Relaxed surfaces of CuInSe2 (P-4m2)

Miller indices refer to the conventional cell with roughly a = 4.1 Å, c = 5.8 Å. A slab's termination, or an adsorbate's site, needn't be the most stable one. Unless it was free, the lattice is the bulk crystal's, which may come from another functional.

A (112) slab (7 Cu, 7 In and 14 Se atoms), relaxed in r2SCAN+rVV10:
28
Lattice="5.8038 0 0 0 8.1703 0 0 0 26.8421" pbc="T T F"
Se 1.37 4.282 7.042
Se 1.483 8.116 7.173
In 2.478 2.212 7.909
Cu 2.513 6.124 7.889
Cu 0.306 4.03 9.148
Se 4.421 5.875 9.242
In 0.005 8.054 9.306
Se 4.517 2.167 9.486
Cu 2.971 1.998 11.336
Se 1.504 3.922 11.264
In 2.953 6.09 11.393
Se 1.497 0.081 11.473
Se 4.403 1.829 13.289
In 0.023 4.01 13.421
Cu 0.081 8.095 13.421
Se 4.403 6.19 13.553
In 2.953 1.93 15.449
Se 1.497 7.938 15.369
Cu 2.971 6.022 15.506
Se 1.504 4.098 15.578
Se 4.517 5.852 17.356
In 0.005 8.135 17.536
Se 4.421 2.145 17.6
Cu 0.306 3.989 17.694
In 2.478 5.808 18.934
Cu 2.513 1.896 18.953
Se 1.483 8.073 19.669
Se 1.37 3.738 19.8

A (001) slab (6 Cu, 6 In and 12 Se atoms), relaxed in r2SCAN+rVV10:
24
Lattice="5.8038 0 0 0 5.8038 0 0 0 31.5915" pbc="T T F"
Cu 0 0 8.354
Se 1.585 1.585 8.397
Se 4.218 4.218 8.397
In 2.902 0 10.029
In 0 2.902 10.029
Se 4.356 1.448 11.656
Se 1.448 4.356 11.656
Cu 0 0 12.925
Cu 2.902 2.902 12.911
Se 1.453 1.453 14.184
Se 4.351 4.351 14.184
In 2.902 0 15.796
In 0 2.902 15.796
Se 4.355 1.449 17.407
Se 1.449 4.355 17.407
Cu 0 0 18.681
Cu 2.902 2.902 18.666
Se 1.454 1.454 19.935
Se 4.349 4.349 19.935
In 2.902 0 21.563
In 0 2.902 21.563
Se 4.487 1.317 23.194
Cu 2.902 2.902 23.238
Se 1.317 4.487 23.194

A (100) slab (8 Cu, 8 In and 16 Se atoms), relaxed in r2SCAN+rVV10:
32
Lattice="4.1039 0 0 0 11.501 0 0 0 30.7557" pbc="T T F"
Se 0 4.452 6.741
In 2.052 3.848 8.141
Cu 0 5.572 9.044
Se 2.052 6.915 8.972
Se 2.052 1.435 9.24
Cu 0 0.462 9.846
In 2.052 8.412 11.03
Se 0 10.083 11.244
Se 0 4.391 11.257
In 2.052 2.778 11.521
Se 2.052 6.958 13.237
Cu 0 5.708 13.285
Cu 0 11.298 13.326
Se 2.052 1.079 13.448
Se 0 4.375 15.315
In 2.052 8.518 15.296
Se 0 10.125 15.441
In 2.052 2.768 15.46
Se 2.052 6.83 17.308
Cu 0 5.547 17.429
Se 2.052 1.207 17.519
Cu 0 11.458 17.47
In 2.052 8.529 19.234
Se 0 4.332 19.512
Se 0 10.141 19.499
In 2.052 2.662 19.726
Cu 0 6.212 20.91
Se 2.052 7.186 21.516
Cu 0 11.323 21.712
Se 2.052 1.165 21.784
In 2.052 9.599 22.615
Se 0 10.202 24.015

A (213) slab (8 Cu, 8 In and 16 Se atoms), relaxed in r2SCAN+rVV10 with the first 13 atoms held:
32
Lattice="8.1703 0 0 2.0614 8.9421 0 0 0 24.0714" pbc="T T F"
Se 3.906 2.866 10.032
Se 8.236 2.81 10.273
Cu 1.986 7.076 11.147
In 6.071 7.076 11.147
Se 3.906 8.517 11.358
Se 8.236 8.46 11.599
In 4.01 3.784 12.473
Cu 8.095 3.784 12.473
Se 1.845 5.225 12.684
Se 6.175 5.169 12.924
In 1.948 0.493 13.798
Cu 6.033 0.493 13.798
Se 7.953 1.933 14.009
Se 6.164 0.628 7.37
Se 2.325 0.771 7.374
Cu 6.243 8.374 7.849
In 2.314 8.425 7.927
In 8.188 4.452 8.094
Se 6.112 6.189 8.669
Se 2.1 6.082 8.943
Cu 4.17 5.017 9.127
Cu 1.894 1.337 9.666
In 6.07 1.451 9.839
Se 4.123 1.884 14.218
In 1.94 6.369 15.112
Cu 6.133 6.143 15.203
Se 7.946 7.683 15.402
Se 4.168 7.601 15.572
Cu 3.925 3.467 15.923
In 7.92 3.593 16.008
Se 2.01 4.401 16.878
Se 5.77 4.48 16.908

A (214) slab (10 Cu, 10 In and 20 Se atoms), relaxed in r2SCAN+rVV10 with the first 16 atoms held:
40
Lattice="9.1767 0 0 3.6707 9.3254 0 0 0 25.3657" pbc="T T F"
Se 5.506 4.278 10.565
In 4.588 1.839 10.702
Cu 9.177 7.224 11.268
Se 6.424 0.123 11.405
Se 11.012 5.723 11.697
In 10.094 3.284 11.834
Cu 5.506 8.669 12.4
Se 2.753 1.568 12.537
Se 7.341 7.167 12.829
In 6.424 4.729 12.966
Cu 7.341 0.788 13.532
Se 8.259 3.013 13.669
Se 3.671 8.612 13.961
In 2.753 6.174 14.098
Cu 3.671 2.233 14.663
Se 4.588 4.457 14.8
Se 11.087 9.198 7.175
Se 3.126 4.997 7.652
In 10.67 6.855 7.952
Se 3.849 1.313 8.225
Cu 2.278 3.013 8.467
Se 8.327 6.447 9.053
In 6.666 8.418 9.089
Se 9.305 2.769 9.372
In 8.233 0.397 9.53
Cu 7.6 4.298 9.623
Cu 3.493 5.656 9.92
Se 4.5 7.901 10.311
Se 5.475 0.707 15.038
In 8.252 7.576 15.275
Se 10 5.679 15.784
Cu 9.068 3.283 16.049
Se 1.959 2.183 16.347
In 4.797 9.123 16.329
Cu 6.06 5.168 16.472
In 7.09 1.365 16.947
Cu 11.049 7.195 17.065
Se 6.518 7.363 17.152
Se 7.396 3.723 17.687
Se 12.062 8.846 18.187

A (201) slab (7 Cu, 7 In and 14 Se atoms), relaxed in r2SCAN+rVV10 with the first 10 atoms held:
28
Lattice="4.1039 0 0 0 12.2113 0 0 0 27.4436" pbc="T T F"
Se 2.052 12.022 11.46
In 2.052 7.434 12.002
Se 0 8.952 12.543
Cu 0 4.037 12.968
Se 2.052 5.227 13.393
In 2.052 0.639 13.934
Se 0 2.157 14.476
Cu 0 9.453 14.9
Se 2.052 10.643 15.325
In 2.052 6.055 15.867
Se 2.052 1.553 7.404
Cu 0 0.541 7.725
In 2.052 8.959 8.247
Se 0 10.548 8.593
Se 2.052 6.592 9.475
Cu 0 5.514 9.726
In 2.052 1.957 9.911
Se 0 3.404 10.678
Cu 0 10.813 10.991
Se 0 7.563 16.443
Cu 0 2.488 16.871
Se 2.052 3.81 17.261
In 2.052 11.381 17.907
Se 0 0.701 18.424
Cu 0 8.148 18.842
In 2.052 5.287 19.344
Se 2.052 9.258 19.34
Se 0 6.225 20.511

A (100) slab (4 Cu, 4 In and 8 Se atoms), relaxed in r2SCAN+rVV10 with the first 8 atoms held:
16
Lattice="4.1039 0 0 0 5.7505 0 0 0 28.7038" pbc="T T F"
Cu 0 0 11.274
Se 2.052 1.264 11.274
In 2.052 2.875 13.326
Se 0 4.487 13.326
Cu 0 0 15.378
Se 2.052 1.264 15.378
In 2.052 2.875 17.43
Se 0 4.487 17.43
Se 2.052 1.275 7.03
Cu 0 0.399 7.711
In 2.052 2.774 9.08
Se 0 4.4 9.296
Se 2.052 1.342 19.559
Cu 0 5.571 19.64
In 2.052 3.752 20.675
Se 0 4.69 21.943

A (210) slab (14 Cu, 14 In and 28 Se atoms), relaxed in r2SCAN+rVV10:
56
Lattice="9.1767 0 0 0 11.501 0 0 0 27.1874" pbc="T T F"
Se 8.415 6.882 7.163
In 8.269 4.103 7.412
Se 1.726 10.033 7.905
Se 1.682 4.508 8.124
Cu 3.354 11.469 8.558
In 6.675 7.864 8.679
Se 4.871 1.596 8.896
Se 4.359 6.845 8.862
Cu 0.098 5.986 9.275
Cu 0.251 10.965 9.455
In 2.782 2.848 9.756
In 2.751 8.678 9.808
Se 7.24 10.119 9.896
Se 7.342 4.556 9.959
Cu 5.266 0.058 10.647
Se 0.933 1.253 10.849
Cu 5.456 5.828 10.751
Se 1.008 7.136 11.067
In 8.233 2.851 11.685
Se 3.656 4.447 11.725
Se 3.662 10.174 11.78
In 8.247 8.69 11.865
Se 6.384 1.2 12.55
Se 6.4 7.002 12.657
Cu 1.855 11.491 12.687
Cu 1.931 5.728 12.775
In 4.603 2.849 13.533
Se 9.155 4.51 13.514
In 4.574 8.599 13.654
Se 0.022 10.261 13.673
Cu 7.246 11.478 14.412
Se 2.777 1.251 14.53
Cu 7.321 5.74 14.5
Se 2.793 6.95 14.637
In 0.93 2.94 15.322
Se 5.515 4.424 15.408
In 0.944 8.602 15.503
Se 5.521 10.197 15.462
Se 8.169 1.385 16.12
Se 8.244 7.003 16.338
Cu 3.721 0.077 16.437
Cu 3.91 5.809 16.541
Se 1.835 10.306 17.229
Se 1.937 4.369 17.291
In 6.425 2.927 17.379
In 6.394 8.599 17.432
Cu 8.925 5.215 17.732
Cu 9.078 0.235 17.912
Se 4.818 1.095 18.325
Se 4.306 7.347 18.291
In 2.501 2.114 18.508
Cu 5.823 5.719 18.629
Se 7.495 10.259 19.063
Se 7.451 4.282 19.283
In 0.907 9.854 19.775
Se 0.762 1.132 20.024

A (210) slab (7 Cu, 7 In and 14 Se atoms), relaxed in r2SCAN+rVV10 with the first 12 atoms held:
28
Lattice="5.7505 0 0 0 9.1767 0 0 0 28.105" pbc="T T F"
Se 1.264 0 11.758
In 2.875 4.588 11.758
Se 4.487 2.753 12.676
Cu 0 7.341 12.676
In 2.875 0.918 13.594
Se 1.264 5.506 13.594
Cu 0 3.671 14.511
Se 4.487 8.259 14.511
Se 1.264 1.835 15.429
In 2.875 6.424 15.429
Cu 0 0 16.347
Se 4.487 4.588 16.347
Se 1.649 7.015 7.953
Cu 5.749 8.379 8.676
Se 4.44 1.04 8.958
Cu 0.442 5.81 9.519
In 2.879 8.37 9.787
Se 1.349 3.66 9.914
Cu 0.003 1.894 10.783
Se 4.427 6.482 10.918
In 2.808 2.762 17.309
Se 1.294 7.36 17.279
Se 4.564 1.039 18.22
Cu 5.745 5.501 18.281
In 3.364 8.016 18.682
Se 1.367 3.74 19.165
Se 4.673 6.52 20.18
In 3.786 3.884 20.66

A (311) slab (9 Cu, 9 In and 18 Se atoms), relaxed in r2SCAN+rVV10 with the first 14 atoms held:
36
Lattice="7.0648 0 0 0.0872 10.8292 0 0 0 25.4553" pbc="T T F"
In 5.916 5.424 10.69
Se 6.989 10.16 10.968
Cu 4.768 9.293 11.323
Se 6.036 3.012 11.677
In 3.532 2.333 11.956
Se 4.605 7.068 12.234
Cu 2.384 6.202 12.589
Se 3.739 10.75 12.943
In 1.236 10.071 13.222
Se 2.221 3.977 13.5
Cu 7.065 3.111 13.854
Se 1.355 7.659 14.209
In 5.916 6.979 14.487
Se 6.901 0.886 14.766
Se 6.848 9.196 7.186
Se 6.272 0.911 7.645
Cu 5.285 7.802 8.128
Se 4.946 5.484 8.298
In 4.029 0.755 8.845
Se 3.603 9.101 9.185
Cu 2.96 4.756 9.276
In 1.052 8.486 9.354
Se 2.276 2.493 9.61
Cu 6.759 1.492 9.9
Se 1.38 6.121 10.394
Cu 4.727 10.818 15.204
Se 5.894 4.513 15.36
In 3.333 3.913 15.903
Se 4.646 8.587 16.063
Cu 2.356 7.778 16.503
In 1.508 0.241 16.664
Se 3.717 1.507 16.826
Cu 0.347 5.259 16.901
Se 2.467 5.599 17.595
In 6.266 7.401 18.087
Se 1.364 9.168 18.229

A (312) slab (9 Cu, 9 In and 18 Se atoms), relaxed in r2SCAN+rVV10 with the first 16 atoms held:
36
Lattice="8.1703 0 0 -0.0754 10.0216 0 0 0 25.129" pbc="T T F"
Se 0.141 0.957 10.719
Cu 0 3.361 10.79
In 4.085 3.361 10.79
Se 3.981 0.755 10.862
Se 6.25 4.302 11.901
Se 1.92 4.101 12.045
In 2.024 6.707 11.973
Cu 6.109 6.707 11.973
Se 4.189 7.648 13.084
In 0.038 0.031 13.156
Cu 4.123 0.031 13.156
Se 8.029 7.446 13.228
Se 2.203 0.972 14.267
Cu 2.061 3.377 14.339
In 6.147 3.377 14.339
Se 6.043 0.771 14.41
Se 6.301 0.835 7.029
Cu 6.025 2.922 7.884
Se 4.067 4.119 8.325
Se 8.136 3.825 8.396
In 7.961 6.215 9.045
Cu 4.009 6.28 9.04
In 6.135 0.156 9.421
Se 2.041 7.534 9.436
Se 5.875 7.523 9.704
Cu 1.944 9.743 10.148
Se 0.137 4.287 15.439
In 4.203 6.689 15.544
Se 4.011 4.069 15.628
Cu -0.002 6.699 15.565
In 1.399 9.748 16.458
Cu 6.703 9.784 16.474
Se 2 7.315 16.831
Se 6.288 7.509 16.781
Se 8.084 0.905 18.046
In 7.286 3.678 17.989
